Relaxed structures: amorphous SiO2/HfO2 with an oxide layer of 50% Ba and 50% Sn

Each slab has the added oxide between SiO2 below and HfO2 above. Learned potentials melted, quenched and relaxed it. DFT then relaxed only its middle, for up to 12 steps.

A slab (Ba4Hf24O108Si24Sn4), relaxed in r2SCAN:
164
Lattice="10.5 0 0 0 10.5 0 0 0 30" pbc="T T F"
O 7.487 4.775 5.426
O 4.785 4.361 5.536
O 6.222 2.207 5.699
O 2.153 3.563 5.896
O 9.976 4.324 5.86
O 9.567 6.902 5.892
Si 6.265 3.812 5.985
O 1.538 8.068 6.112
O 0.274 1.742 6.185
Si 8.825 5.439 6.189
O 9.984 9.557 6.281
O 6.051 10.086 6.258
O 8.296 1.01 6.352
Si 0.625 3.317 6.43
Si 3.409 4.463 6.419
O 2.889 5.972 6.44
O 4.306 8.141 6.516
Si 10.488 8.053 6.63
Si 6.728 1.001 6.682
Si 9.77 0.587 6.773
Si 2.859 7.511 6.88
Si 5.507 8.925 7.262
O 6.395 3.799 7.605
O 8.242 5.737 7.676
O 6.797 7.999 7.7
O 0.604 3.731 7.984
O 3.838 4.085 7.953
O 6.477 1.127 8.31
O 0.049 7.833 8.281
O 9.853 0.628 8.38
Si 7.15 6.618 8.493
O 2.609 7.785 8.464
Si 5.287 4.387 8.615
O 4.895 9.647 8.58
O 5.663 5.964 8.681
Si 1.282 8.272 9.296
Si 5.621 0.283 9.442
Si 0.657 3.647 9.586
O 1.197 9.89 9.648
Si 0.093 0.584 9.78
O 7.95 6.568 9.953
O 4.558 1.308 10.133
O 0.682 2.085 10.102
O 5.258 3.854 10.108
O 9.894 4.542 10.084
O 2.045 4.287 10.155
O 6.369 9.981 10.624
O 1.232 7.544 10.702
O 9.416 0.332 10.852
Si 8.855 5.533 10.861
Si 4.888 2.595 11.038
O 7.792 4.54 11.597
Si 2.631 4.354 11.677
O 6.244 2.346 11.868
O 3.619 3.082 11.952
O 9.688 6.328 12.024
O 3.188 5.836 12.078
Si 6.285 9.623 12.228
Sn 1.204 6.468 12.314
Si 9.006 0.629 12.393
Si 7.441 3.248 12.474
O 8.727 2.257 12.629
O 1.276 4.383 12.618
O 6.36 8.122 12.768
O 7.676 10.315 12.777
O 5.065 10.449 12.904
O 10.15 0.111 13.343
Ba 8.892 8.158 13.821
O 6.839 3.827 13.877
O 1.218 7.655 13.892
Ba 0.934 2.101 13.953
Ba 4.996 6.628 14.481
O 3.495 8.916 14.668
O 3.368 1.372 14.901
Sn 4.823 10.47 14.85
Si 1.997 8.459 15.122
O 6.171 1.52 15.236
Si 6.195 3.13 15.204
O 4.644 3.657 15.401
O 1.112 9.683 15.683
O 7.313 6.785 15.872
Si 3.484 2.612 15.975
O 2.074 3.392 16.004
O 9.887 4.697 15.952
O 8.819 9.369 16.038
O 5.96 9.399 16.14
O 2.218 7.38 16.322
O 7.075 3.644 16.448
O 10.199 1.742 16.576
Sn 8.232 5.264 16.882
Hf 10.278 10.365 17.023
Hf 7.451 8.425 17.104
Hf 0.45 3.556 17.239
O 3.822 1.904 17.378
O 4.692 6.567 17.449
O 9.153 7.024 17.74
Ba 6.8 1.421 17.888
Sn 3.235 7.803 17.979
O 3.857 9.668 18.296
O 8.71 10.039 18.429
O 9.242 4.131 18.461
O 1.302 5.031 18.539
O 7.147 5.459 18.605
O 1.167 10.315 18.599
O 1.316 2.499 18.83
Hf 2.846 1.088 18.968
O 4.753 3.969 19.082
Hf 10.445 6.421 19.089
O 1.556 7.673 19.12
O 6.705 8.488 19.104
Hf 5.263 5.856 19.268
O 4.865 1.042 19.649
O 4.249 7.57 19.884
O 7.042 2.703 20.194
Hf 8.097 4.321 20.182
Hf 4.93 9.456 20.16
Hf 1.67 3.954 20.319
Hf 8.324 9.306 20.267
O 9.855 7.915 20.363
Hf 1.048 9.259 20.351
O 2.993 2.411 20.642
Hf 4.995 2.846 20.62
O 10.118 5.086 20.724
O 2.911 10.169 20.728
O 3.071 5.19 20.822
O 10.002 10.456 20.835
O 6.501 5.363 20.898
O 6.671 10.309 20.885
O 1.313 3.971 22.454
O 4.815 3.968 22.452
O 8.31 3.97 22.451
O 1.317 9.221 22.458
O 4.811 9.219 22.452
O 8.312 9.219 22.455
O 8.312 1.246 22.648
O 1.313 6.499 22.649
O 4.813 6.497 22.646
O 8.313 6.498 22.649
O 1.313 1.249 22.65
O 4.811 1.248 22.651
Hf 3.062 0.134 22.94
Hf 6.561 0.135 22.937
Hf 10.062 0.136 22.939
Hf 3.063 5.385 22.935
Hf 6.562 5.385 22.935
Hf 10.062 5.386 22.936
Hf 1.312 2.722 24.039
Hf 4.812 2.722 24.039
Hf 8.311 2.723 24.036
Hf 1.315 7.97 24.041
Hf 4.813 7.971 24.037
Hf 8.313 7.971 24.04
O 3.064 4.017 24.41
O 6.562 4.019 24.413
O 10.059 4.018 24.41
O 3.066 9.266 24.416
O 6.56 9.268 24.411
O 10.062 9.267 24.414
O 3.061 1.575 24.465
O 6.563 1.576 24.461
O 10.062 1.577 24.463
O 3.064 6.824 24.461
O 6.563 6.826 24.461
O 10.064 6.825 24.463

A slab (Ba4Hf24O108Si24Sn4), relaxed in r2SCAN:
164
Lattice="10.5 0 0 0 10.5 0 0 0 29" pbc="T T F"
O 8.751 1.072 5.018
O 0.899 1.515 5.135
O 9.747 3.645 5.226
O 7.981 8.925 5.296
O 6.188 0.344 5.496
O 9.071 6.394 5.502
O 3.649 1.097 5.55
Si 9.928 2.061 5.606
Si 7.746 10.481 5.735
O 7.373 4.471 5.875
Si 8.949 4.845 6.007
Si 2.13 1.106 6.133
Si 8.864 7.868 6.177
Si 5.07 1.144 6.348
O 10.311 8.581 6.256
O 5.533 2.681 6.515
O 1.906 10.106 6.71
Si 6.373 3.944 7.025
O 9.815 1.931 7.235
O 8.029 0.079 7.341
O 2.064 2.247 7.267
O 5.334 5.141 7.366
Si 0.784 9.171 7.393
O 9.45 4.824 7.564
O 8.181 7.773 7.662
O 4.922 0.519 7.848
O 1.421 7.861 8.079
Si 9.256 0.728 8.174
O 7.304 3.575 8.319
O 10.433 10.126 8.405
O 3.167 4.187 8.515
Si 4.35 5.271 8.634
Si 2.384 2.801 8.73
O 3.718 6.763 8.714
Si 8.605 4.418 8.876
Si 2.668 7.893 9.115
O 3.305 9.365 9.111
Si 4.125 0.274 9.236
Si 8.008 7.398 9.232
O 3.21 1.583 9.371
O 8.728 1.156 9.621
O 8.407 5.871 9.55
O 1.315 3.08 9.895
O 6.536 7.43 9.929
O 5.164 5.132 10.034
O 9.263 3.623 10.089
O 9.04 8.334 10.091
O 1.98 7.476 10.518
O 4.967 0.251 10.592
Si 8.998 2.181 10.843
Si 5.858 6.314 10.943
Si 1.29 2.691 11.506
O 10.374 1.844 11.631
Si 9.174 8.718 11.641
O 7.77 2.443 11.827
O 6.869 5.411 11.874
O 4.802 7.128 11.856
Si 1.887 8.182 11.957
O 2.526 1.829 12.057
O 2.567 9.585 12.14
O 8.633 10.203 12.079
O 0.183 8.339 12.23
Sn 4.127 0.551 12.355
O 1.184 3.979 12.459
O 7.978 7.968 12.531
Sn 6.502 3.648 12.712
Ba 9.769 5.504 12.696
O 5.024 2.454 12.913
O 5.888 9.986 12.944
O 2.46 7.11 13.073
Si 7.392 9.527 13.052
Si 4.104 6.902 13.354
O 4.584 5.452 13.879
O 3.38 0.453 14.236
O 7.764 4.226 14.202
Ba 3.042 3.417 14.274
O 4.574 8.006 14.454
O 7.915 9.537 14.584
Ba 0.692 9.862 14.695
O 10.373 6.064 15.152
O 8.172 1.899 15.464
Sn 4.401 9.796 15.508
Si 7.862 3.45 15.676
Ba 6.559 6.591 15.716
O 5.617 0.856 15.838
Hf 7.439 0.176 16.141
O 6.477 3.914 16.399
O 9.273 4.027 16.441
Si 0.134 5.117 16.379
O 2.604 9.334 16.412
O 1.602 4.347 16.494
O 5.954 8.961 16.593
O 9.464 9.924 16.703
O 10.455 5.627 17.947
O 4.156 5.074 18.139
O 4.015 2.58 18.226
O 7.56 5.165 18.347
O 7.625 7.831 18.314
O 4.205 10.334 18.305
O 7.421 10.413 18.266
O 7.616 2.621 18.388
O 0.531 2.863 18.438
Hf 2.442 3.866 18.371
O 4.138 7.776 18.357
O 0.607 8.247 18.395
Hf 2.545 9.054 18.429
Hf 5.865 3.892 18.471
Sn 9.244 9.108 18.459
Hf 9.206 3.967 18.715
Hf 5.822 9.123 18.681
O 2.121 0.214 19.58
O 9.514 0.21 19.674
O 2.152 5.381 19.684
Hf 4.068 1.256 19.765
Hf 7.548 1.264 19.84
Hf 4.047 6.396 19.803
Hf 0.514 6.671 19.787
Hf 0.583 1.486 19.89
Hf 7.556 6.489 19.873
O 5.787 5.317 20.042
O 5.826 0.115 20.164
O 5.792 2.635 20.192
O 9.362 5.386 20.182
O 2.379 2.674 20.263
O 5.844 7.838 20.3
O 2.348 7.859 20.264
O 9.298 7.948 20.267
O 9.275 2.655 20.351
O 0.563 1.512 21.948
O 4.065 1.507 21.945
O 7.569 1.505 21.946
O 4.063 6.755 21.95
O 7.564 6.756 21.948
O 0.571 6.762 21.953
O 0.566 4.04 22.139
O 4.066 4.033 22.142
O 7.568 4.032 22.141
O 0.568 9.288 22.141
O 4.066 9.282 22.144
O 7.568 9.282 22.142
Hf 2.314 2.921 22.428
Hf 5.816 2.919 22.429
Hf 9.318 2.92 22.431
Hf 2.316 8.169 22.436
Hf 5.816 8.169 22.433
Hf 9.318 8.171 22.432
Hf 0.567 0.258 23.532
Hf 4.067 0.255 23.53
Hf 7.568 0.255 23.531
Hf 0.567 5.506 23.534
Hf 4.065 5.504 23.533
Hf 7.567 5.504 23.531
O 5.816 1.548 23.902
O 9.315 1.548 23.906
O 2.315 1.55 23.9
O 2.316 6.799 23.912
O 5.815 6.797 23.906
O 9.314 6.798 23.903
O 2.314 4.356 23.957
O 5.817 4.356 23.956
O 9.318 4.356 23.959
O 2.316 9.609 23.96
O 5.817 9.607 23.956
O 9.318 9.607 23.959

A slab (Ba4Hf24O108Si24Sn4), relaxed in r2SCAN:
164
Lattice="10.5 0 0 0 10.5 0 0 0 30" pbc="T T F"
O 8.5 3.417 5.067
O 6.526 1.433 5.586
Si 7.221 2.867 5.987
O 3.839 0.305 6.155
O 5.876 3.805 6.2
Si 9.366 3.855 6.457
Si 5.399 0.698 6.552
O 9.153 5.465 6.609
O 0.466 3.497 6.677
O 6.089 9.77 6.82
O 1.533 9.385 7.006
Si 2.679 0.043 7.303
O 8.234 2.994 7.339
O 3.312 3.668 7.3
O 7.688 7.738 7.397
O 1.906 1.447 7.535
Si 4.943 3.433 7.511
Si 1.785 3.06 7.602
O 5.182 1.82 7.742
Si 8.811 6.591 7.73
O 10.291 7.312 7.922
Si 6.584 8.789 7.987
Si 1.046 8.331 8.185
O 2.461 7.602 8.629
O 5.242 8.067 8.61
O 3.459 9.999 8.649
O 5.672 4.279 8.69
O 8.081 5.749 8.927
O 7.314 9.8 9.036
O 1.367 3.552 9.098
Si 3.756 8.474 9.181
O 0.505 9.265 9.399
Si 6.895 4.862 9.668
O 7.495 3.552 10.402
Si 7.516 10.123 10.617
Si 1.686 3.592 10.664
O 3.573 8.296 10.802
Si 10.469 8.969 10.886
O 6.453 5.784 10.974
O 10.387 7.34 11.01
O 7.245 1.142 11.081
O 3.218 4 11.083
O 0.629 4.719 11.126
O 9.036 9.698 11.078
O 1.44 2.1 11.332
O 6.267 9.321 11.252
O 1.308 9.559 11.649
Si 7.049 2.631 11.657
Si 10.341 5.929 11.813
Si 2.759 8.969 12.021
O 5.496 2.995 12.132
O 8.835 5.469 12.108
Si 7.307 5.985 12.391
Si 4.044 3.689 12.481
O 3.888 9.931 12.74
O 8.102 2.818 12.885
O 7.478 7.515 12.856
Si 1.588 1.944 12.955
Sn 6.053 8.867 13.104
O 0.678 6.157 13.194
O 3.011 2.679 13.296
O 0.331 2.871 13.449
O 2.332 8.164 13.445
O 3.976 4.98 13.467
O 6.68 5.24 13.68
O 10.129 8.564 13.744
O 1.583 0.639 13.903
Si 9.274 2.893 14.007
Si 0.829 7.605 13.957
O 7.299 9.982 14.178
O 4.924 7.84 14.293
Sn 3.075 10.025 14.607
O 9.204 1.448 14.793
Sn 5.15 5.804 14.893
O 4.458 0.829 15.084
O 9.288 4.077 15.074
Ba 1.624 4.506 15.175
Si 8.111 0.344 15.278
O 0.994 7.115 15.498
Ba 8.514 7.588 15.521
O 6.939 1.339 15.932
O 4.952 4.092 16.215
Si 5.498 0.678 16.285
O 3.614 6.459 16.298
O 2.317 9.429 16.315
O 6.34 6.402 16.399
O 8.841 9.983 16.395
O 5.62 9.624 16.747
O 2.299 2.657 16.827
Ba 7.76 3.648 17.094
Hf 2.204 7.549 17.091
Ba 0.464 0.891 17.194
Hf 3.926 3.144 17.628
O 5.052 1.375 17.704
Hf 5.152 6.394 18.042
O 0.722 6.532 18.131
O 3.618 4.993 18.535
O 3.648 7.942 18.54
O 10.142 2.997 18.703
Sn 5.376 9.78 18.698
O 6.55 5.164 18.787
O 6.305 7.953 18.851
O 0.179 8.846 19.359
O 3.706 2.77 19.721
O 7.155 2.815 19.746
O 7.056 10.216 19.73
O 3.752 10.161 19.768
Hf 0.153 6.957 19.902
O 8.502 6.559 20.313
O 1.366 1.188 20.428
O 4.714 6.425 20.431
Hf 0.036 2.847 20.55
Hf 3.498 4.782 20.529
Hf 7.139 4.651 20.562
O 2.034 6.551 20.593
Hf 3.535 8.068 20.666
Hf 7.238 8.187 20.666
O 9.306 1.18 20.897
Hf 0.153 10.136 20.876
Hf 3.489 1.312 20.978
Hf 7.229 1.333 20.961
O 1.769 3.864 21.26
O 8.948 3.966 21.311
O 5.388 8.783 21.334
O 8.868 9.128 21.346
O 5.347 1.083 21.429
O 5.349 4.131 21.356
O 1.91 9.212 21.383
O 0.117 2.475 22.929
O 3.614 2.467 22.931
O 7.111 2.471 22.934
O 0.115 7.725 22.93
O 3.616 7.719 22.922
O 7.115 7.723 22.926
O 0.114 5.002 23.128
O 3.615 4.993 23.118
O 7.117 4.998 23.121
O 3.617 10.246 23.125
O 0.117 10.251 23.116
O 7.117 10.25 23.119
Hf 1.862 3.883 23.413
Hf 5.365 3.878 23.412
Hf 8.866 3.885 23.415
Hf 1.866 9.133 23.408
Hf 5.367 9.133 23.409
Hf 8.867 9.134 23.409
Hf 0.117 1.218 24.511
Hf 3.616 1.216 24.515
Hf 7.117 1.216 24.515
Hf 0.116 6.472 24.515
Hf 3.617 6.467 24.506
Hf 7.117 6.469 24.509
O 1.865 0.068 24.937
O 5.369 0.07 24.936
O 8.867 0.068 24.937
O 1.862 2.51 24.887
O 5.361 2.511 24.891
O 8.868 2.51 24.885
O 1.868 5.321 24.939
O 5.366 5.32 24.932
O 8.864 5.322 24.943
O 1.868 7.762 24.881
O 5.365 7.761 24.88
O 8.865 7.763 24.883

A slab (Ba4Hf24O108Si24Sn4), relaxed in r2SCAN:
164
Lattice="10.5 0 0 0 10.5 0 0 0 29" pbc="T T F"
O 1.021 2.878 5.032
O 8.848 3.365 5.012
O 9.662 0.844 5.163
O 3.728 3.622 5.198
O 1.872 5.429 5.219
O 8.555 5.945 5.242
O 8.934 8.699 5.16
O 5.6 1.878 5.5
O 6.349 4.383 5.494
Si 10.038 2.383 5.552
Si 2.183 3.877 5.628
Si 7.954 4.515 5.758
O 3.03 7.819 5.846
Si 5.149 3.364 5.946
Si 8.817 10.15 5.894
Si 9.135 7.288 5.961
O 4.617 9.996 6.015
O 7.244 10.468 6.011
O 0.26 7.228 6.139
Si 1.817 6.752 6.174
Si 5.798 0.552 6.391
Si 4.233 8.568 6.681
O 5.679 7.827 6.876
O 10.024 2.492 7.18
O 2.139 3.711 7.248
O 8.223 7.359 7.32
O 8.171 4.303 7.374
O 9.385 9.998 7.396
O 4.959 3.397 7.574
O 2.187 6.271 7.686
O 5.723 0.973 7.973
Si 6.803 7.678 8.045
Si 9.48 3.697 8.122
O 0.044 4.913 8.224
O 3.749 8.803 8.195
O 1.15 9.013 8.193
Si 1.66 4.864 8.281
Si 5.498 2.389 8.676
Si 10.202 9.527 8.677
O 6.478 6.375 9.049
O 6.808 8.952 8.973
O 6.914 2.81 9.218
Si 2.489 8.64 9.19
O 0.126 0.361 9.604
O 9.247 3.337 9.692
O 9.466 8.534 9.685
O 1.874 4.841 9.839
O 4.574 2.096 9.944
O 2.794 7.259 10.142
O 2.48 9.894 10.253
O 2.115 2.11 10.441
Si 7.827 3.25 10.469
Si 1.411 0.63 10.578
Si 6.753 6.247 10.625
Si 2.831 5.706 10.8
Ba 6.36 10.396 10.806
O 3.91 4.408 10.944
Si 3.522 2.762 11.006
O 7.239 4.725 10.978
O 7.895 7.214 11.238
Si 9.221 8.122 11.225
O 5.404 6.627 11.532
O 7.635 2.245 11.676
O 0.033 7.354 11.708
O 1.04 0.556 12.14
O 8.92 9.421 12.201
O 2.308 5.769 12.326
O 3.929 2.255 12.463
O 5.926 8.881 12.941
Si 5.376 7.397 12.993
Ba 6.061 3.578 13.226
Sn 1.249 7.112 13.206
Sn 10.262 10.274 13.4
O 3.893 7.392 13.765
O 6.297 6.357 13.92
O 1.314 9.001 13.944
O 10.033 1.444 14.409
Ba 3.214 1.086 14.635
O 0.12 6.709 14.739
O 5.994 1.717 15.149
Ba 6.799 9.729 15.215
Si 3.854 7.815 15.413
O 9.63 9.63 15.363
Si 6.309 6.121 15.549
O 4.267 9.343 15.539
O 6.43 4.538 15.837
O 2.426 7.387 16.044
Hf 0.526 8.237 15.95
O 4.914 6.76 16.081
Hf 10.434 1.1 16.316
O 1.263 2.538 16.313
O 3.89 3.154 16.316
O 7.468 6.973 16.252
Hf 5.748 2.834 16.72
O 1.36 10.2 16.72
Hf 2.443 3.225 17.766
O 9.145 1.014 17.896
O 6.337 1.189 17.944
O 0.56 7.696 17.859
O 3.668 1.34 18.073
O 3.53 5.08 18.114
O 8.682 5.249 18.149
O 8.732 8.601 18.23
O 6.208 8.688 18.161
Hf 7.609 6.893 18.276
O 1.07 4.707 18.398
O 3.227 8.498 18.44
Hf 2.207 6.593 18.53
Sn 2.356 10.373 18.524
Hf 7.458 10.217 18.681
O 1.291 1.817 18.846
O 5.792 3.383 18.906
O 5.973 6.511 19.432
Hf 4.969 1.519 19.648
Hf 9.97 5.033 19.589
Hf 10.096 1.376 19.717
Sn 4.753 4.913 19.713
Hf 10.174 8.327 19.685
Hf 4.863 8.47 19.673
O 0.79 9.998 19.687
O 9.251 3.177 20.118
O 0.865 6.688 20.055
O 6.085 10.28 20.122
O 3.609 3.188 20.186
O 3.581 6.686 20.187
O 8.767 6.79 20.164
O 3.612 10.305 20.175
O 8.827 10.259 20.219
O 4.789 1.469 21.841
O 10.036 1.466 21.822
O 4.787 4.968 21.84
O 10.036 4.961 21.825
O 4.789 8.463 21.84
O 10.037 8.467 21.823
O 2.261 1.465 22.028
O 7.508 1.462 22.025
O 2.262 4.962 22.031
O 7.507 4.964 22.018
O 2.263 8.467 22.03
O 7.508 8.462 22.015
Hf 3.379 3.213 22.326
Hf 8.625 3.214 22.303
Hf 3.38 6.715 22.324
Hf 8.627 6.713 22.303
Hf 3.377 10.216 22.323
Hf 8.625 10.213 22.302
Hf 0.784 1.463 23.411
Hf 6.044 1.462 23.422
Hf 0.788 4.96 23.413
Hf 6.044 4.963 23.42
Hf 0.788 8.464 23.411
Hf 6.045 8.46 23.418
O 1.936 3.211 23.848
O 4.749 3.217 23.8
O 7.192 3.214 23.836
O 9.994 3.213 23.778
O 1.934 6.713 23.84
O 4.748 6.715 23.799
O 7.193 6.713 23.834
O 9.995 6.714 23.777
O 1.933 10.214 23.844
O 4.748 10.216 23.795
O 7.192 10.207 23.836
O 9.992 10.219 23.777

A slab (Ba4Hf24O108Si24Sn4), relaxed in r2SCAN:
164
Lattice="10.5 0 0 0 10.5 0 0 0 30" pbc="T T F"
O 0.058 4.29 5.378
O 0.013 8.662 5.37
O 8.322 10.027 5.449
O 9.067 2.102 5.487
O 1.52 6.485 5.621
O 8.272 7.332 5.644
O 2.605 4.09 5.743
O 2.578 8.879 5.71
O 6.614 1.457 5.768
O 8.034 4.657 5.84
Si 9.26 3.594 6.047
Si 9.034 8.709 6.02
Si 8.101 0.973 6.123
Si 1.323 4.971 6.118
Si 1.286 8.006 6.098
O 4.821 10.1 6.133
O 4.25 2.17 6.227
O 4.728 7.453 6.264
Si 5.319 1.043 6.623
O 4.949 4.838 6.566
Si 8.076 6.075 6.647
Si 3.943 8.838 6.56
Si 3.852 3.66 6.655
Si 5.199 6.271 7.27
O 6.773 6.34 7.531
O 9.126 8.83 7.644
O 8.233 0.871 7.746
O 9.481 3.463 7.664
O 1.112 4.947 7.746
O 9.29 6.03 7.729
O 1.049 8.034 7.711
O 3.565 8.89 8.139
O 5.707 0.946 8.213
O 3.523 3.583 8.216
Si 10.117 4.784 8.368
Si 10.39 8.672 8.647
O 4.507 6.543 8.717
Si 7.152 0.854 8.965
O 1.491 1.993 8.992
O 0.259 10.18 9.116
Si 4.318 8.037 9.276
O 5.868 8.484 9.426
Si 2.836 2.822 9.483
Si 0.527 1.051 9.901
O 7.173 2.171 9.886
O 10.315 4.739 9.941
O 10.202 7.827 10.004
O 7.553 10.201 10.016
O 3.623 1.59 10.287
O 9.708 1.863 10.309
O 2.618 3.917 10.688
O 3.591 8.171 10.695
Si 6.778 8.963 10.658
Si 8.302 2.289 11.05
O 7.894 7.931 11.178
O 1.325 0.713 11.302
O 8.278 3.926 11.306
Si 9.701 4.658 11.425
Si 9.488 7.706 11.449
Si 2.883 1.047 11.662
O 9.481 6.163 11.931
O 5.785 9.087 11.924
Si 4.173 8.775 12.107
Si 3.262 3.824 12.217
O 4.779 4.174 12.327
O 3.579 10.255 12.3
O 8.125 1.52 12.4
O 0.096 3.84 12.504
O 2.935 2.286 12.706
Ba 6.364 6 12.718
O 10.112 8.57 12.652
O 4.064 7.626 13.197
O 2.335 4.796 13.281
Si 0.79 4.393 13.887
Ba 10.26 0.859 13.982
Ba 6.345 2.145 14.119
O 7.438 4.521 14.383
O 0.15 5.762 14.382
Sn 10.364 7.733 14.517
O 2.108 0.295 14.637
Sn 3.025 6.502 14.614
O 8.392 7.355 14.742
O 1.789 7.983 14.754
O 7.818 0.097 14.889
O 0.7 3.316 15.069
O 4.717 5.744 15.161
O 4.024 2.869 15.417
Sn 3.385 1.031 15.808
Hf 7.762 5.666 15.86
O 9.958 9.022 16.039
Hf 7.93 9.122 16.034
O 2.312 5.408 16.181
O 5.258 0.465 16.324
O 6.672 7.497 16.556
Hf 4.212 4.374 16.696
O 9.229 4.815 16.832
Hf 0.636 4.185 17.043
O 6.27 4.846 16.996
O 2.36 1.009 17.49
O 2.588 3.788 17.922
O 7.403 9.855 17.865
Sn 6.072 0.963 18.129
O 5.101 2.821 18.112
O 0.252 2.684 18.275
Hf 5.797 7.037 18.273
Ba 1.181 9.267 18.323
O 7.771 2.068 18.422
O 4.276 5.702 18.443
O 4.219 8.355 18.592
Hf 7.035 3.959 18.704
O 0.609 5.579 18.689
O 7.56 5.979 18.884
Hf 2.912 2.054 19.058
O 4.364 0.61 19.231
O 9.662 0.094 19.395
Hf 2.516 5.504 19.394
O 9.511 7.874 19.393
Hf 9.533 2.042 19.717
O 6.456 8.089 19.841
Hf 8.212 9.308 19.787
O 8.832 3.989 19.865
Hf 9.335 5.957 19.91
O 6.532 0.144 20.217
O 1.846 0.888 20.243
Hf 4.783 9.375 20.172
O 6.116 4.031 20.347
O 2.434 3.858 20.465
O 2.074 7.004 20.615
O 8.285 1.649 21.469
O 0.225 2.238 21.591
O 3.344 9.706 21.628
O 0.037 5.45 21.691
O 8.284 6.492 21.85
O 8.456 9.322 21.906
O 4.867 5.706 21.966
O 5.771 9.08 22.047
Hf 1.66 0.529 22.247
Hf 1.374 3.875 22.212
Hf 6.358 4.187 22.233
Hf 6.8 0.426 22.315
O 5.664 2.265 22.388
Hf 1.266 7.136 22.469
O 0.808 9.105 22.584
O 2.687 2.425 22.739
Hf 6.938 7.609 22.995
Hf 9.358 2.111 23.157
O 2.302 5.331 23.218
O 7.991 3.606 23.279
Hf 9.147 5.418 23.375
Hf 4.146 9.245 23.45
Hf 9.531 9.389 23.616
O 6.869 5.681 23.681
O 2.85 7.659 23.676
O 8.18 0.567 23.823
O 0.179 0.661 23.768
Hf 4.273 2.016 23.82
O 10.454 3.799 23.8
Hf 4.156 5.919 23.781
O 5.464 0.326 23.941
O 10.23 7.078 23.861
O 2.951 0.308 23.98
O 5.235 7.631 24.214
O 4.604 3.966 24.295
O 7.997 8.367 24.388

A slab (Ba4Hf24O108Si24Sn4), relaxed in r2SCAN:
164
Lattice="10.5 0 0 0 10.5 0 0 0 29" pbc="T T F"
O 4.976 3.59 5.079
O 7.311 4.863 5.131
O 5.118 6.359 5.139
O 6.064 8.851 5.191
O 5.819 0.955 5.28
O 8.28 0.032 5.412
O 8.697 2.614 5.385
O 0.345 1.408 5.458
O 3.318 1.573 5.558
Si 5.746 4.946 5.596
Si 4.845 2.131 5.831
O 3.46 8.271 5.795
Si 6.719 10.214 5.816
Si 8.514 4.124 5.943
O 9.864 5.05 5.889
Si 5.002 7.804 5.869
Si 9.296 1.217 5.961
Si 1.825 1.175 6.136
O 1.703 10.051 6.141
O 1.164 7.209 6.346
Si 2.095 8.552 6.621
Si 0.31 5.913 6.92
O 5.679 4.941 7.228
O 5.481 2.404 7.341
O 1.847 2.175 7.423
O 7.958 3.794 7.44
O 5.318 7.782 7.469
O 6.62 9.999 7.454
O 9.252 0.925 7.591
O 1.253 4.799 7.653
Si 6.4 3.652 7.912
O 9.771 6.56 7.946
O 2.117 8.838 8.22
Si 1.799 3.466 8.402
Si 5.643 9.071 8.402
O 8.858 8.914 8.62
O 4.357 10.012 8.72
Si 9.144 0.066 8.964
Si 9.487 7.526 9.19
O 3.026 3.939 9.427
Si 2.873 9.686 9.366
O 0.7 2.902 9.533
O 6.298 3.585 9.452
O 0.07 0.284 9.683
O 6.197 8.275 9.701
O 2.416 0.678 9.791
O 8.019 0.774 9.938
O 0.349 7.529 10.024
O 8.361 6.778 10.099
Si 1.077 1.486 10.378
Si 6.895 7.169 10.671
O 2.752 8.851 10.763
Si 6.222 4.016 10.967
O 6.274 5.649 10.973
Si 3.228 3.67 11.058
Si 7.379 1.309 11.356
O 2.339 2.409 11.45
O 4.783 3.521 11.501
O 5.908 0.869 11.601
O 7.442 3.057 11.556
Sn 1.055 8.167 11.72
O 0.185 1.574 11.792
Ba 9.958 4.252 11.79
O 2.814 4.899 12.135
O 6.887 7.944 12.065
O 10.269 9.522 12.277
Ba 3.912 0.114 12.646
O 8.347 0.822 12.587
O 0.189 6.647 12.748
Si 9.965 0.51 12.813
O 2.336 8.441 13.292
O 7.995 5.735 13.38
Si 3.445 5.104 13.65
O 4.958 5.646 13.745
Sn 6.493 7.016 13.731
O 5.329 8.526 14.208
O 10.22 0.76 14.347
Hf 9.516 6.547 14.388
O 2.342 6.066 14.5
Si 1.975 7.668 14.624
O 3.273 3.874 14.7
O 10.37 4.555 14.791
O 8.035 7.889 15.048
O 0.465 7.913 15.191
O 4.195 0.079 15.381
Ba 8.016 0.41 15.413
O 8.099 3.086 15.708
Si 9.25 4.137 15.975
O 2.772 8.099 15.992
O 8.567 5.641 16.081
Hf 4.811 8.643 16.087
Hf 1.837 4.476 16.161
Ba 5.603 4.061 16.261
O 1.857 2.379 16.37
O 5.8 6.759 16.455
Hf 3.181 0.725 16.877
O 0.694 6.099 17.006
Hf 7.617 7.331 17.08
O 6.453 9.181 17.149
O 10.338 3.772 17.233
O 1.252 10.311 17.208
Hf 1.024 8.245 17.274
O 3.269 5.044 17.436
Sn 0.461 1.711 17.665
O 4.424 2.035 17.689
O 9.488 8.466 17.676
O 9.048 1.364 17.762
O 3.982 9.561 17.859
O 8.296 5.8 18.414
Hf 0.07 5.691 18.924
O 1.749 7.27 18.887
O 1.952 1.719 18.975
O 7.157 7.924 19.191
Hf 5.46 9.244 19.223
O 6.99 3.196 19.295
Hf 3.225 5.818 19.372
O 7.189 10.464 19.506
Sn 8.204 1.676 19.584
Hf 3.734 2.222 19.566
O 1.592 4.693 19.552
Hf 8.796 9.022 19.568
Hf 7.614 4.948 19.945
O 4.578 7.414 19.92
O 4.42 4.094 19.999
O 9.441 4.1 20.039
O 9.727 0.375 20.065
O 4.632 0.478 20.073
O 9.826 7.32 20.095
O 3.25 2.168 21.694
O 8.501 2.164 21.694
O 3.252 5.661 21.689
O 8.5 5.666 21.689
O 3.25 9.178 21.686
O 8.498 9.176 21.685
O 0.525 2.167 21.893
O 5.776 2.163 21.883
O 0.522 5.663 21.886
O 5.774 5.659 21.89
O 0.523 9.168 21.883
O 5.772 9.163 21.886
Hf 4.657 0.414 22.175
Hf 9.907 0.416 22.178
Hf 4.657 3.91 22.18
Hf 9.909 3.913 22.181
Hf 4.663 7.412 22.176
Hf 9.91 7.416 22.173
Hf 1.994 2.165 23.28
Hf 7.24 2.161 23.276
Hf 1.995 5.663 23.272
Hf 7.245 5.66 23.275
Hf 1.994 9.168 23.27
Hf 7.245 9.165 23.272
O 3.283 0.416 23.649
O 8.533 3.915 23.649
O 3.287 7.417 23.642
O 8.537 7.417 23.642
O 0.841 0.413 23.704
O 6.09 0.414 23.701
O 8.532 0.413 23.65
O 0.844 3.917 23.707
O 3.285 3.915 23.653
O 6.093 3.909 23.705
O 0.848 7.416 23.695
O 6.098 7.411 23.701
